Relaxed surfaces of Lu2TiO5 (Ama2)

Miller indices refer to the conventional cell with roughly a = 10.3 Å, b = 10.7 Å, c = 4.0 Å. A slab's termination, or an adsorbate's site, needn't be the most stable one. Unless it was free, the lattice is the bulk crystal's, which may come from another functional.

A (001) slab (24 Lu, 60 O and 12 Ti atoms), relaxed in r2SCAN with the first 32 atoms held:
96
Lattice="10.3035 0 0 0 10.7379 0 0 0 25.4617" pbc="T T F"
Ti 2.576 1.852 11.644
Ti 7.728 8.886 11.644
O 1.261 0.537 11.734
O 3.891 0.537 11.734
O 6.413 10.201 11.734
O 9.043 10.201 11.734
Lu 5.859 1.534 11.772
Lu 9.596 1.534 11.772
O 7.728 2.938 11.806
O 0.936 3.14 11.777
O 4.216 3.14 11.777
O 6.087 7.598 11.777
O 9.368 7.598 11.777
O 2.576 7.8 11.806
Lu 0.707 9.204 11.772
Lu 4.445 9.204 11.772
Ti 7.728 3.517 13.656
O 6.413 4.832 13.746
O 9.043 4.832 13.746
O 1.261 5.906 13.746
O 3.891 5.906 13.746
Ti 2.576 7.221 13.656
O 6.087 2.229 13.789
O 9.368 2.229 13.789
O 2.576 2.431 13.818
Lu 0.707 3.835 13.784
Lu 4.445 3.835 13.784
Lu 5.859 6.903 13.784
Lu 9.596 6.903 13.784
O 7.728 8.307 13.818
O 0.936 8.509 13.789
O 4.216 8.509 13.789
O 1.269 0.453 7.662
O 3.883 0.453 7.662
O 1.06 3.002 7.73
O 4.091 3.002 7.73
O 6.212 7.736 7.73
O 9.243 7.736 7.73
O 6.42 10.285 7.662
O 9.035 10.285 7.662
Lu 5.802 1.584 7.767
Lu 9.653 1.584 7.767
Lu 0.65 9.154 7.767
Lu 4.502 9.154 7.767
O 7.728 2.738 7.855
O 2.576 8 7.855
Ti 2.576 1.854 7.988
Ti 7.728 8.884 7.988
Ti 7.728 3.461 9.626
Ti 2.576 7.277 9.626
O 6.008 2.197 9.738
O 9.447 2.197 9.738
Lu 0.708 3.851 9.727
Lu 4.444 3.851 9.727
O 6.41 4.797 9.666
O 9.045 4.797 9.666
O 1.259 5.941 9.666
O 3.893 5.941 9.666
Lu 5.86 6.887 9.727
Lu 9.595 6.887 9.727
O 0.856 8.541 9.738
O 4.295 8.541 9.738
O 2.576 2.391 9.794
O 7.728 8.347 9.794
O 7.728 3.009 15.67
O 2.576 7.729 15.67
Lu 5.881 1.524 15.842
Lu 9.574 1.524 15.842
O 0.814 3.189 15.793
O 4.338 3.189 15.793
O 5.966 7.549 15.793
O 9.49 7.549 15.793
Lu 0.73 9.214 15.842
Lu 4.422 9.214 15.842
O 1.252 0.579 15.858
O 3.9 0.579 15.858
Ti 2.576 1.905 15.862
Ti 7.728 8.833 15.862
O 6.404 10.159 15.858
O 9.051 10.159 15.858
Ti 7.728 3.547 17.466
Ti 2.576 7.191 17.466
O 2.576 2.651 17.644
O 7.728 8.087 17.644
O 6.229 2.376 17.794
O 9.226 2.376 17.794
Lu 0.647 3.783 17.769
Lu 4.504 3.783 17.769
O 6.418 4.925 17.836
O 9.037 4.925 17.836
O 1.267 5.813 17.836
O 3.885 5.813 17.836
Lu 5.799 6.954 17.769
Lu 9.656 6.954 17.769
O 1.077 8.362 17.794
O 4.074 8.362 17.794
